Relaxed structures: MgMoSe4

In MgMoSe4, a fraction x of the Mo atoms was replaced by W. Every composition used one cell of 12 atoms with 2 of these sites, and the atoms and the lattice relaxed.

MgMoSe4 (P2/c), relaxed in AM05 (SIESTA):
{"group": "P2/c", "cell": {"a": 5.703, "b": 7.758, "c": 6.285, "beta": 90.92}, "sites": [["Mg", "2e", 0, 0.1691, 0.75], ["Mo", "2f", 0.5, 0.3319, 0.25], ["Se", "4g", 0.2388, 0.1236, 0.3917], ["Se", "4g", 0.2588, 0.4169, 0.9306]]}

Mg2MoWSe8 (P2), relaxed in PBEsol (VASP):
{"group": "P2", "cell": {"a": 5.765, "b": 7.638, "c": 6.254, "beta": 90.32}, "sites": [["Mg", "1a", 0, 0.8277, 0], ["Mg", "1b", 0, 0.1731, 0.5], ["Mo", "1d", 0.5, 0.6721, 0.5], ["Se", "2e", 0.2323, 0.8772, 0.6383], ["Se", "2e", 0.238, 0.121, 0.1417], ["Se", "2e", 0.266, 0.4136, 0.6804], ["Se", "2e", 0.2676, 0.5868, 0.1793], ["W", "1c", 0.5, 0.3298, 0]]}

Mg2MoWSe8 (P2), relaxed in AM05 (SIESTA):
{"group": "P2", "cell": {"a": 5.786, "b": 7.69, "c": 6.281, "beta": 90.1}, "sites": [["Mg", "1a", 0, 0.8278, 0], ["Mg", "1b", 0, 0.1726, 0.5], ["Mo", "1d", 0.5, 0.6703, 0.5], ["Se", "2e", 0.2367, 0.8776, 0.6399], ["Se", "2e", 0.2418, 0.1215, 0.1427], ["Se", "2e", 0.2626, 0.4146, 0.6831], ["Se", "2e", 0.2644, 0.5854, 0.1815], ["W", "1c", 0.5, 0.3313, 0]]}

MgWSe4 (P2/c), relaxed in AM05 (SIESTA):
{"group": "P2/c", "cell": {"a": 5.847, "b": 7.63, "c": 6.283, "beta": 90.58}, "sites": [["Mg", "2e", 0, 0.1751, 0.75], ["Se", "4g", 0.2405, 0.1204, 0.1084], ["Se", "4g", 0.2665, 0.4128, 0.566], ["W", "2f", 0.5, 0.3299, 0.25]]}
